Relaxed structures from a DFT study of Al(CH3CH(CH2)CH3)2(acac) adsorbed on Al-terminated θ-CuAl2(001)

They can include metastable forms and reference structures, such as a clean host or a free molecule. Learned potentials proposed many of the starting structures, and made any amorphous part.

A slab (Al81C13Cu30H25O2), relaxed in rev-vdW-DF2 with the first 60 atoms held:
151
Lattice="13.5152 0 0 0 13.5152 0 0 0 27.5" pbc="T T F"
Al 2.275 0.068 6
Al 5.474 0.428 6
Al 13.447 2.275 6
Al 3.131 2.635 6
Al 7.681 2.771 6
Al 10.88 3.131 6
Al 5.338 4.978 6
Al 8.537 5.338 6
Al 13.087 5.474 6
Al 2.771 5.834 6
Al 10.744 7.681 6
Al 0.428 8.041 6
Al 4.978 8.177 6
Al 8.177 8.537 6
Al 2.635 10.384 6
Al 5.834 10.744 6
Al 10.384 10.88 6
Al 0.068 11.24 6
Al 8.041 13.087 6
Al 11.24 13.447 6
Cu 0 0 7.218
Cu 9.461 1.352 7.218
Cu 5.406 2.703 7.218
Cu 1.352 4.055 7.218
Cu 10.812 5.406 7.218
Cu 6.758 6.758 7.218
Cu 2.703 8.109 7.218
Cu 12.164 9.461 7.218
Cu 8.109 10.812 7.218
Cu 4.055 12.164 7.218
Al 3.987 0.924 8.435
Al 7.186 1.284 8.435
Al 11.736 1.419 8.435
Al 1.419 1.779 8.435
Al 9.393 3.627 8.435
Al 12.591 3.987 8.435
Al 3.627 4.122 8.435
Al 6.826 4.482 8.435
Al 1.284 6.33 8.435
Al 4.482 6.69 8.435
Al 9.033 6.826 8.435
Al 12.232 7.186 8.435
Al 6.69 9.033 8.435
Al 9.889 9.393 8.435
Al 0.924 9.529 8.435
Al 4.122 9.889 8.435
Al 12.096 11.736 8.435
Al 1.779 12.096 8.435
Al 6.33 12.232 8.435
Al 9.529 12.591 8.435
Cu 0 0 9.653
Cu 9.461 1.352 9.653
Cu 5.406 2.703 9.653
Cu 1.352 4.055 9.653
Cu 10.812 5.406 9.653
Cu 6.758 6.758 9.653
Cu 2.703 8.109 9.653
Cu 12.164 9.461 9.653
Cu 8.109 10.812 9.653
Cu 4.055 12.164 9.653
Al 2.274 0.073 10.814
Al 5.485 0.407 10.8
Al 13.419 2.281 10.816
Al 3.117 2.599 10.792
Al 10.885 3.125 10.801
Al 5.318 4.987 10.758
Al 13.095 5.502 10.805
Al 2.779 5.833 10.819
Al 10.717 7.681 10.771
Al 0.422 8.033 10.81
Al 4.994 8.2 10.802
Al 8.199 8.508 10.814
Al 2.624 10.385 10.825
Al 5.827 10.723 10.786
Al 10.389 10.886 10.833
Al 0.084 11.236 10.815
Al 8.027 13.082 10.811
Al 11.223 13.434 10.809
Al 7.683 2.834 10.872
Al 8.536 5.345 10.893
Cu 13.508 0.008 12.126
Cu 9.42 1.386 12.149
Cu 5.404 2.689 12.113
Cu 1.332 4.064 12.129
Cu 10.827 5.418 12.087
Cu 6.79 6.75 12.135
Cu 2.699 8.114 12.132
Cu 12.163 9.474 12.115
Cu 8.14 10.781 12.129
Cu 4.042 12.151 12.116
Al 7.11 1.088 13.02
Al 3.594 4.152 13.041
Al 9.866 9.182 13.018
Al 3.954 0.909 13.087
Al 11.722 1.454 13.09
Al 1.473 1.767 13.083
Al 9.373 3.684 13.066
Al 12.556 3.939 13.07
Al 1.187 6.368 13.086
Al 4.456 6.689 13.067
Al 12.216 7.204 13.087
Al 6.697 9.034 13.111
Al 0.92 9.564 13.098
Al 4.215 9.861 13.068
Al 12.042 11.761 13.087
Al 1.754 12.049 13.087
Al 6.302 12.118 13.138
Al 9.563 12.593 13.096
Al 6.323 4.635 13.31
Al 9.061 6.692 13.307
C 8.701 4.388 14.929
H 6.996 2.993 15.018
O 8.85 5.882 14.975
H 6.671 7.917 15.049
C 7.235 4.059 15.17
H 8.042 9.055 15.329
H 10.652 4.039 15.844
C 7.292 8.412 15.836
H 9.518 2.67 15.95
H 11.415 6.454 15.871
C 9.597 3.768 16.002
H 5.915 10.055 16.049
H 4.91 3.177 16.091
H 10.468 8.862 16.082
C 6.535 4.598 16.284
Al 8.29 6.802 16.508
H 4.647 7.96 16.509
C 5.233 4.007 16.733
H 4.455 4.786 16.746
H 12.873 7.039 16.709
C 6.372 9.283 16.706
O 6.948 5.62 16.95
C 11.871 6.608 16.866
H 9.307 4.08 17.021
H 11.909 9.372 16.986
C 10.911 8.917 17.095
H 11.995 5.616 17.328
C 5.22 8.472 17.301
H 7.969 10.626 17.351
C 10.999 7.525 17.726
H 10.289 9.597 17.695
H 5.347 3.645 17.767
C 7.153 10.029 17.789
H 4.523 9.123 17.852
C 9.606 6.912 17.985
H 5.59 7.701 17.996
H 6.494 10.713 18.347
H 9.733 5.907 18.428
H 7.6 9.329 18.512
H 11.515 7.641 18.7
H 9.103 7.505 18.775

A slab (Al81C13Cu30H25O2), relaxed in rev-vdW-DF2 with the first 60 atoms held:
151
Lattice="13.5152 0 0 0 13.5152 0 0 0 27.5" pbc="T T F"
Al 2.275 0.068 6
Al 5.474 0.428 6
Al 13.447 2.275 6
Al 3.131 2.635 6
Al 7.681 2.771 6
Al 10.88 3.131 6
Al 5.338 4.978 6
Al 8.537 5.338 6
Al 13.087 5.474 6
Al 2.771 5.834 6
Al 10.744 7.681 6
Al 0.428 8.041 6
Al 4.978 8.177 6
Al 8.177 8.537 6
Al 2.635 10.384 6
Al 5.834 10.744 6
Al 10.384 10.88 6
Al 0.068 11.24 6
Al 8.041 13.087 6
Al 11.24 13.447 6
Cu 0 0 7.218
Cu 9.461 1.352 7.218
Cu 5.406 2.703 7.218
Cu 1.352 4.055 7.218
Cu 10.812 5.406 7.218
Cu 6.758 6.758 7.218
Cu 2.703 8.109 7.218
Cu 12.164 9.461 7.218
Cu 8.109 10.812 7.218
Cu 4.055 12.164 7.218
Al 3.987 0.924 8.435
Al 7.186 1.284 8.435
Al 11.736 1.419 8.435
Al 1.419 1.779 8.435
Al 9.393 3.627 8.435
Al 12.591 3.987 8.435
Al 3.627 4.122 8.435
Al 6.826 4.482 8.435
Al 1.284 6.33 8.435
Al 4.482 6.69 8.435
Al 9.033 6.826 8.435
Al 12.232 7.186 8.435
Al 6.69 9.033 8.435
Al 9.889 9.393 8.435
Al 0.924 9.529 8.435
Al 4.122 9.889 8.435
Al 12.096 11.736 8.435
Al 1.779 12.096 8.435
Al 6.33 12.232 8.435
Al 9.529 12.591 8.435
Cu 0 0 9.653
Cu 9.461 1.352 9.653
Cu 5.406 2.703 9.653
Cu 1.352 4.055 9.653
Cu 10.812 5.406 9.653
Cu 6.758 6.758 9.653
Cu 2.703 8.109 9.653
Cu 12.164 9.461 9.653
Cu 8.109 10.812 9.653
Cu 4.055 12.164 9.653
Al 2.276 0.08 10.812
Al 5.496 0.432 10.813
Al 13.425 2.269 10.797
Al 3.125 2.605 10.793
Al 10.899 3.12 10.75
Al 5.34 4.984 10.769
Al 13.094 5.523 10.791
Al 2.784 5.833 10.793
Al 10.717 7.677 10.785
Al 0.411 8.044 10.816
Al 4.998 8.215 10.78
Al 8.196 8.5 10.795
Al 2.613 10.399 10.812
Al 5.831 10.743 10.803
Al 0.066 11.234 10.821
Al 8.023 13.092 10.813
Al 11.221 13.413 10.792
Al 7.703 2.843 10.857
Al 8.545 5.331 10.929
Al 10.376 10.867 10.861
Cu 13.512 0.001 12.125
Cu 9.429 1.368 12.116
Cu 5.422 2.741 12.146
Cu 1.32 4.069 12.11
Cu 10.826 5.422 12.089
Cu 2.673 8.136 12.116
Cu 12.121 9.465 12.136
Cu 8.132 10.786 12.14
Cu 4.053 12.172 12.12
Cu 6.793 6.718 12.174
Al 12.575 3.908 13
Al 3.54 4.161 13.046
Al 4.405 6.702 13.004
Al 6.65 9.047 13.042
Al 3.954 0.933 13.074
Al 7.16 1.245 13.085
Al 11.726 1.416 13.066
Al 1.469 1.772 13.079
Al 1.185 6.376 13.075
Al 12.204 7.203 13.116
Al 9.786 9.08 13.051
Al 0.893 9.574 13.098
Al 4.181 9.881 13.053
Al 12.024 11.767 13.084
Al 1.764 12.044 13.08
Al 6.346 12.262 13.096
Al 9.543 12.597 13.104
Al 9.689 3.546 13.17
Al 6.177 4.69 13.444
Al 9.03 6.541 13.45
C 9.331 4.167 15.123
O 8.844 5.59 15.084
H 6.343 7.977 15.124
O 6.421 4.582 15.312
H 11.362 4.83 15.518
H 5.164 2.209 15.652
C 8.326 3.21 15.655
C 6.985 3.343 15.717
H 3.901 7.548 15.702
H 8.749 2.272 16.029
H 11.035 3.148 16.008
C 10.606 4.16 15.959
C 6.68 7.728 16.152
H 4.897 9.893 16.202
C 6.008 2.408 16.336
Al 7.436 5.902 16.269
H 7.505 8.436 16.368
H 6.483 1.453 16.596
H 4.44 6.137 16.644
C 4.251 7.222 16.7
H 10.402 4.505 16.986
C 5.501 8.007 17.109
C 5.186 9.505 17.195
H 5.585 2.856 17.252
H 3.421 7.386 17.405
H 9.748 7.219 17.52
H 6.065 10.076 17.531
H 4.358 9.707 17.892
C 7.762 5.348 18.144
H 5.784 7.67 18.125
H 8.41 4.455 18.222
H 6.79 5.029 18.571
C 9.742 6.894 18.573
H 10.458 6.06 18.665
C 8.348 6.462 19.039
H 7.691 7.35 18.971
H 10.126 7.727 19.182
C 8.39 6.04 20.511
H 9.035 5.154 20.636
H 7.387 5.776 20.878
H 8.789 6.841 21.154

A slab (Al81C13Cu30H25O2), relaxed in rev-vdW-DF2 with the first 60 atoms held:
151
Lattice="13.5152 0 0 0 13.5152 0 0 0 27.5" pbc="T T F"
Al 2.275 0.068 6
Al 5.474 0.428 6
Al 13.447 2.275 6
Al 3.131 2.635 6
Al 7.681 2.771 6
Al 10.88 3.131 6
Al 5.338 4.978 6
Al 8.537 5.338 6
Al 13.087 5.474 6
Al 2.771 5.834 6
Al 10.744 7.681 6
Al 0.428 8.041 6
Al 4.978 8.177 6
Al 8.177 8.537 6
Al 2.635 10.384 6
Al 5.834 10.744 6
Al 10.384 10.88 6
Al 0.068 11.24 6
Al 8.041 13.087 6
Al 11.24 13.447 6
Cu 0 0 7.218
Cu 9.461 1.352 7.218
Cu 5.406 2.703 7.218
Cu 1.352 4.055 7.218
Cu 10.812 5.406 7.218
Cu 6.758 6.758 7.218
Cu 2.703 8.109 7.218
Cu 12.164 9.461 7.218
Cu 8.109 10.812 7.218
Cu 4.055 12.164 7.218
Al 3.987 0.924 8.435
Al 7.186 1.284 8.435
Al 11.736 1.419 8.435
Al 1.419 1.779 8.435
Al 9.393 3.627 8.435
Al 12.591 3.987 8.435
Al 3.627 4.122 8.435
Al 6.826 4.482 8.435
Al 1.284 6.33 8.435
Al 4.482 6.69 8.435
Al 9.033 6.826 8.435
Al 12.232 7.186 8.435
Al 6.69 9.033 8.435
Al 9.889 9.393 8.435
Al 0.924 9.529 8.435
Al 4.122 9.889 8.435
Al 12.096 11.736 8.435
Al 1.779 12.096 8.435
Al 6.33 12.232 8.435
Al 9.529 12.591 8.435
Cu 0 0 9.653
Cu 9.461 1.352 9.653
Cu 5.406 2.703 9.653
Cu 1.352 4.055 9.653
Cu 10.812 5.406 9.653
Cu 6.758 6.758 9.653
Cu 2.703 8.109 9.653
Cu 12.164 9.461 9.653
Cu 8.109 10.812 9.653
Cu 4.055 12.164 9.653
Al 2.283 0.08 10.796
Al 5.497 0.438 10.806
Al 13.426 2.281 10.816
Al 3.125 2.604 10.795
Al 10.889 3.126 10.801
Al 5.323 4.983 10.766
Al 13.081 5.487 10.814
Al 2.785 5.828 10.812
Al 10.725 7.69 10.801
Al 0.419 8.021 10.819
Al 4.994 8.221 10.79
Al 8.191 8.546 10.801
Al 2.632 10.399 10.819
Al 5.836 10.758 10.839
Al 10.391 10.9 10.792
Al 0.09 11.239 10.817
Al 8.011 13.11 10.781
Al 11.233 13.427 10.8
Al 7.669 2.761 10.898
Al 8.499 5.281 10.858
Cu 9.458 1.336 12.09
Cu 5.427 2.693 12.146
Cu 1.334 4.051 12.128
Cu 10.766 5.399 12.14
Cu 6.764 6.758 12.114
Cu 2.689 8.117 12.124
Cu 12.178 9.463 12.119
Cu 8.094 10.829 12.113
Cu 4.084 12.167 12.13
Cu 13.509 13.511 12.127
Al 9.325 3.607 13.043
Al 4.443 6.692 13.043
Al 9.078 7.005 13.015
Al 6.404 12.433 13.039
Al 3.971 0.914 13.095
Al 11.734 1.453 13.075
Al 1.496 1.746 13.056
Al 12.549 3.941 13.082
Al 3.589 4.141 13.069
Al 1.212 6.345 13.087
Al 12.245 7.175 13.089
Al 6.669 9.047 13.097
Al 9.912 9.479 13.127
Al 0.951 9.616 13.073
Al 4.18 9.87 13.093
Al 12.019 11.755 13.071
Al 1.801 12.097 13.1
Al 9.532 12.593 13.073
Al 7.277 1.379 13.327
Al 6.312 4.66 13.335
C 8.4 3.454 14.917
O 7.657 2.152 14.979
H 7.825 5.578 15.038
C 7.399 4.57 15.181
H 4.541 1.726 15.364
H 4.96 0.008 15.607
H 9.56 0.276 15.825
H 10.215 2.621 15.807
H 10.081 4.394 15.889
C 9.512 3.452 15.967
H 7.394 12.364 16.046
C 4.926 0.994 16.112
H 6.03 6.627 16.136
H 2.264 0.072 16.162
H 2.248 1.85 16.226
C 6.54 4.527 16.316
Al 6.739 1.707 16.548
H 10.439 12.466 16.626
C 2.468 0.942 16.811
H 4.742 5.574 16.811
C 5.826 5.761 16.779
C 9.863 13.387 16.808
H 8.332 11.103 16.876
H 9.118 3.382 16.996
O 6.306 3.454 16.986
C 7.763 12.034 17.037
H 10.536 0.608 17.274
C 3.925 0.924 17.288
H 4.033 12.284 17.546
H 1.766 0.903 17.659
H 6.883 11.795 17.653
C 8.637 13.115 17.682
H 6.146 5.989 17.809
H 4.069 1.819 17.926
C 7.849 0.895 17.979
C 4.169 13.198 18.15
H 8.547 1.65 18.387
H 9.009 12.703 18.641
H 5.187 13.176 18.563
H 7.142 0.696 18.808
H 3.46 13.154 18.991

A slab (Al81C13Cu30H25O2), relaxed in rev-vdW-DF2 with the first 60 atoms held:
151
Lattice="13.5152 0 0 0 13.5152 0 0 0 27.5" pbc="T T F"
Al 2.275 0.068 6
Al 5.474 0.428 6
Al 13.447 2.275 6
Al 3.131 2.635 6
Al 7.681 2.771 6
Al 10.88 3.131 6
Al 5.338 4.978 6
Al 8.537 5.338 6
Al 13.087 5.474 6
Al 2.771 5.834 6
Al 10.744 7.681 6
Al 0.428 8.041 6
Al 4.978 8.177 6
Al 8.177 8.537 6
Al 2.635 10.384 6
Al 5.834 10.744 6
Al 10.384 10.88 6
Al 0.068 11.24 6
Al 8.041 13.087 6
Al 11.24 13.447 6
Cu 0 0 7.218
Cu 9.461 1.352 7.218
Cu 5.406 2.703 7.218
Cu 1.352 4.055 7.218
Cu 10.812 5.406 7.218
Cu 6.758 6.758 7.218
Cu 2.703 8.109 7.218
Cu 12.164 9.461 7.218
Cu 8.109 10.812 7.218
Cu 4.055 12.164 7.218
Al 3.987 0.924 8.435
Al 7.186 1.284 8.435
Al 11.736 1.419 8.435
Al 1.419 1.779 8.435
Al 9.393 3.627 8.435
Al 12.591 3.987 8.435
Al 3.627 4.122 8.435
Al 6.826 4.482 8.435
Al 1.284 6.33 8.435
Al 4.482 6.69 8.435
Al 9.033 6.826 8.435
Al 12.232 7.186 8.435
Al 6.69 9.033 8.435
Al 9.889 9.393 8.435
Al 0.924 9.529 8.435
Al 4.122 9.889 8.435
Al 12.096 11.736 8.435
Al 1.779 12.096 8.435
Al 6.33 12.232 8.435
Al 9.529 12.591 8.435
Cu 0 0 9.653
Cu 9.461 1.352 9.653
Cu 5.406 2.703 9.653
Cu 1.352 4.055 9.653
Cu 10.812 5.406 9.653
Cu 6.758 6.758 9.653
Cu 2.703 8.109 9.653
Cu 12.164 9.461 9.653
Cu 8.109 10.812 9.653
Cu 4.055 12.164 9.653
Al 2.291 0.062 10.794
Al 5.457 0.43 10.829
Al 3.141 2.598 10.759
Al 7.686 2.782 10.817
Al 10.918 3.112 10.797
Al 5.324 4.987 10.818
Al 8.524 5.325 10.803
Al 13.105 5.496 10.801
Al 2.79 5.835 10.807
Al 10.705 7.693 10.8
Al 0.43 8.037 10.821
Al 4.967 8.206 10.782
Al 2.646 10.409 10.841
Al 5.803 10.731 10.784
Al 10.387 10.898 10.812
Al 0.111 11.24 10.766
Al 7.998 13.087 10.791
Al 11.254 13.426 10.816
Al 13.466 2.261 10.855
Al 8.147 8.545 10.863
Cu 9.473 1.335 12.124
Cu 1.37 4.026 12.132
Cu 10.814 5.404 12.112
Cu 6.731 6.789 12.144
Cu 12.15 9.457 12.116
Cu 8.079 10.801 12.145
Cu 4.036 12.214 12.076
Cu 5.409 2.678 12.158
Cu 2.703 8.167 12.152
Cu 0.076 13.511 12.168
Al 7.18 1.128 12.997
Al 1.773 1.688 12.968
Al 6.363 9.126 13.021
Al 0.924 9.732 12.978
Al 11.762 1.443 13.088
Al 9.356 3.634 13.067
Al 12.577 3.934 13.061
Al 3.653 4.164 13.065
Al 6.872 4.489 13.08
Al 1.269 6.331 13.082
Al 4.444 6.678 13.094
Al 9.04 6.855 13.081
Al 12.294 7.159 13.06
Al 9.87 9.342 13.083
Al 12.128 11.739 13.097
Al 6.261 12.153 13.134
Al 9.607 12.549 13.059
Al 3.863 10.098 13.377
Al 1.874 12.218 13.385
Al 4.269 0.81 13.453
O 2.431 12.111 15.189
O 4.433 0.337 15.324
H 2.714 3.206 15.257
C 3.429 11.001 15.28
H 0.869 1.604 15.361
C 5.271 12.759 15.65
H 0.411 4.074 15.748
C 4.758 11.49 15.673
H 7.062 0.435 15.795
H 1.921 9.54 15.816
H 5.434 10.718 16.053
C 1.593 1.627 16.202
H 3.584 9.054 16.219
C 2.887 9.907 16.195
Al 2.808 0.052 16.312
C 2.256 3.02 16.257
H 1.68 5.129 16.426
C 6.532 13.16 16.35
C 1.224 4.127 16.49
H 7.21 12.303 16.476
H 0.945 1.525 17.096
H 4.202 2.408 17.067
H 2.741 10.261 17.228
H 6.283 0.047 17.348
C 3.392 3.124 17.28
H 3.834 4.133 17.267
H 0.77 4.023 17.49
H 0.421 12.822 17.867
H 3.758 11.974 18.081
H 1.06 11.209 18.248
C 3.264 12.958 18.157
H 3.027 2.931 18.3
H 4.052 0.114 18.551
C 0.866 12.206 18.668
H 1.394 1.395 19.147
C 2.141 12.852 19.222
H 0.102 12.093 19.454
C 1.817 0.684 19.873
H 2.508 12.195 20.034
H 2.719 1.143 20.305
H 1.079 0.561 20.681
